Relaxed surfaces of Cu7Au5 (C2/m)

Miller indices refer to the conventional cell with roughly a = 9.2 Å, b = 5.6 Å, c = 6.7 Å, beta = 95.1°. A slab's termination, or an adsorbate's site, needn't be the most stable one. Unless it was free, the lattice is the bulk crystal's, which may come from another functional.

A (001) slab (10 Au and 14 Cu atoms), relaxed in r2SCAN:
24
Lattice="5.355 0 0 2.4481 4.7626 0 0 0 25.418" pbc="T T F"
Au 0.962 0.587 7.246
Au 4.888 2.984 7.157
Cu 3.654 0.534 7.318
Cu 2.145 3.006 7.318
Au 3.449 2.105 9.419
Cu 6.132 2.099 9.413
Cu 4.671 4.494 9.413
Cu 7.34 4.48 9.415
Cu 4.774 1.19 11.502
Cu 3.241 3.702 11.502
Au 5.941 3.626 11.569
Au 2.067 1.262 11.706
Au 4.283 2.614 13.712
Au 0.409 0.25 13.849
Cu 3.109 0.174 13.916
Cu 1.576 2.686 13.916
Au 2.901 1.771 15.999
Cu 5.573 1.776 16.005
Cu 4.128 4.144 16.005
Cu 6.814 4.159 16.003
Cu 4.205 0.87 18.1
Cu 2.696 3.342 18.1
Au 5.388 3.289 18.172
Au 1.462 0.892 18.261

A (221) slab (25 Au and 35 Cu atoms), relaxed in r2SCAN:
60
Lattice="5.355 0 0 1.9381 14.2802 0 0 0 23.2199" pbc="T T F"
Au 4.933 2.967 7.107
Au 5.841 10.239 7.131
Au 1.129 0.564 7.173
Au 3.462 5.361 7.206
Cu 4.708 7.721 7.22
Au 2.057 7.821 7.168
Cu 3.138 10.238 7.214
Cu 3.743 0.511 7.294
Cu 2.199 3.022 7.259
Cu 0.803 5.304 7.291
Cu 4.434 12.518 7.324
Cu 7.046 12.547 7.309
Cu 0.783 2.215 9.337
Au 4.37 9.226 9.346
Au 3.431 2.173 9.414
Cu 2.013 4.473 9.416
Cu 4.697 4.486 9.396
Cu 3.241 6.78 9.415
Au 5.957 6.819 9.41
Cu 1.67 9.313 9.404
Cu 5.651 11.63 9.416
Cu 4.285 13.961 9.368
Au 2.965 11.639 9.455
Au 6.948 14.077 9.518
Cu 1.835 5.874 11.527
Cu 5.603 8.438 11.526
Au 1.893 1.143 11.557
Au 0.51 3.569 11.61
Cu 3.188 3.569 11.61
Au 2.888 8.388 11.577
Cu 1.479 10.709 11.61
Cu 4.157 10.709 11.61
Au 5.426 13.03 11.643
Cu 4.541 1.264 11.693
Au 4.483 5.995 11.663
Cu 2.711 12.98 11.694
Au 1.366 7.341 13.702
Au 0.419 0.319 13.81
Cu 3.134 0.358 13.805
Cu 1.678 2.652 13.824
Cu 4.363 2.665 13.804
Au 2.945 4.965 13.805
Cu 2.663 9.789 13.804
Au 5.349 9.779 13.765
Cu 6.644 12.105 13.816
Cu 5.593 4.923 13.883
Cu 4.029 7.457 13.852
Au 3.944 12.193 13.874
Cu 5.573 1.834 15.929
Cu 2.632 6.627 15.926
Cu 1.268 8.871 15.911
Cu 3.88 8.9 15.896
Au 2.914 1.776 16.014
Cu 4.177 4.116 15.961
Au 5.247 6.574 16.047
Cu 5.176 11.18 16.006
Cu 3.606 13.698 16
Au 1.442 4.171 16.113
Au 2.473 11.18 16.088
Au 6.257 13.597 16.052

A (40-1) slab (25 Au and 35 Cu atoms), relaxed in r2SCAN:
60
Lattice="5.5796 0 0 -2.7898 13.6772 0 0 0 23.2982" pbc="T T F"
Au 2.787 13.152 7.127
Au 2.788 4.13 7.229
Cu 1.357 6.368 7.209
Cu 4.218 6.369 7.208
Au 2.788 8.655 7.199
Au -0.003 13.208 7.155
Cu 1.329 1.774 7.338
Cu 4.245 1.774 7.337
Au -0.003 4.073 7.262
Cu -1.34 10.832 7.324
Cu 1.335 10.832 7.323
Cu -0.003 8.643 7.366
Cu 1.335 0.115 9.343
Cu 4.241 0.115 9.344
Au 2.788 6.828 9.4
Au -0.002 6.92 9.395
Cu -1.41 9.178 9.448
Cu 1.406 9.179 9.448
Cu -0.002 2.347 9.477
Au 2.788 2.347 9.459
Cu 1.343 4.555 9.5
Cu 4.233 4.555 9.501
Au 2.788 11.43 9.524
Au -0.002 11.524 9.51
Au 2.79 0.516 11.589
Au 0 0.619 11.567
Cu 1.395 2.871 11.649
Cu 4.185 2.871 11.649
Cu -1.451 7.498 11.568
Cu 1.451 7.497 11.568
Au 0 9.709 11.649
Cu 2.79 9.709 11.649
Au 2.79 5.122 11.731
Au 0 5.225 11.709
Cu -1.451 11.921 11.73
Cu 1.451 11.921 11.73
Cu 1.447 1.186 13.798
Cu 4.137 1.186 13.797
Au 0.002 3.394 13.839
Cu 2.792 3.394 13.821
Au 0.002 7.895 13.788
Au 2.792 7.988 13.774
Cu 1.41 10.24 13.85
Cu -1.406 10.24 13.85
Au 0.002 12.498 13.903
Au 2.792 12.59 13.899
Cu 1.455 5.627 13.955
Cu 4.129 5.627 13.955
Cu 0.003 10.775 15.932
Au 2.792 1.669 16.036
Cu 1.461 3.968 15.961
Cu 4.124 3.967 15.961
Cu -1.335 8.587 15.975
Cu 1.34 8.586 15.975
Au 0.002 1.612 16.07
Au 0.003 6.211 16.143
Au 2.792 10.763 16.099
Cu 1.362 13.05 16.09
Cu -1.357 13.05 16.089
Au 2.793 6.266 16.171

A (110) slab (15 Au and 21 Cu atoms), relaxed in r2SCAN with the first 12 atoms held:
36
Lattice="5.355 0 0 -0.4844 6.6259 0 0 0 27.6747" pbc="T T F"
Cu -0.122 2.041 11.868
Au 2.534 2.218 11.944
Cu 0.74 6.52 12.676
Au 3.417 6.52 12.676
Au 4.784 4.195 13.407
Cu 2.086 4.372 13.483
Au 1.056 1.982 14.302
Cu 3.707 1.93 14.365
Cu 1.964 6.413 15.054
Cu 4.641 6.413 15.054
Cu 0.705 4.271 15.744
Au 3.356 4.219 15.807
Cu 2.82 2.191 7.311
Au 0.165 2.452 7.27
Au 1.429 0.089 7.933
Cu 4.126 0.104 8.073
Au 2.345 4.441 8.479
Cu 4.964 4.611 8.676
Cu 1.315 2.182 9.604
Au 4.007 2.272 9.597
Cu 0.018 0.003 10.33
Cu 2.701 0 10.288
Au 0.91 4.437 11.031
Cu 3.593 4.513 10.955
Cu 2.355 1.802 16.625
Au 4.987 2.003 16.725
Au 0.502 6.303 17.404
Cu 3.171 6.327 17.433
Au 1.835 3.886 18.125
Cu 4.482 4.123 18.206
Cu 0.86 1.67 19.208
Au 3.533 1.755 19.248
Cu 1.782 6.156 19.706
Cu 4.384 6.189 19.696
Cu 3.099 4.123 20.364
Au 0.352 4.046 20.471
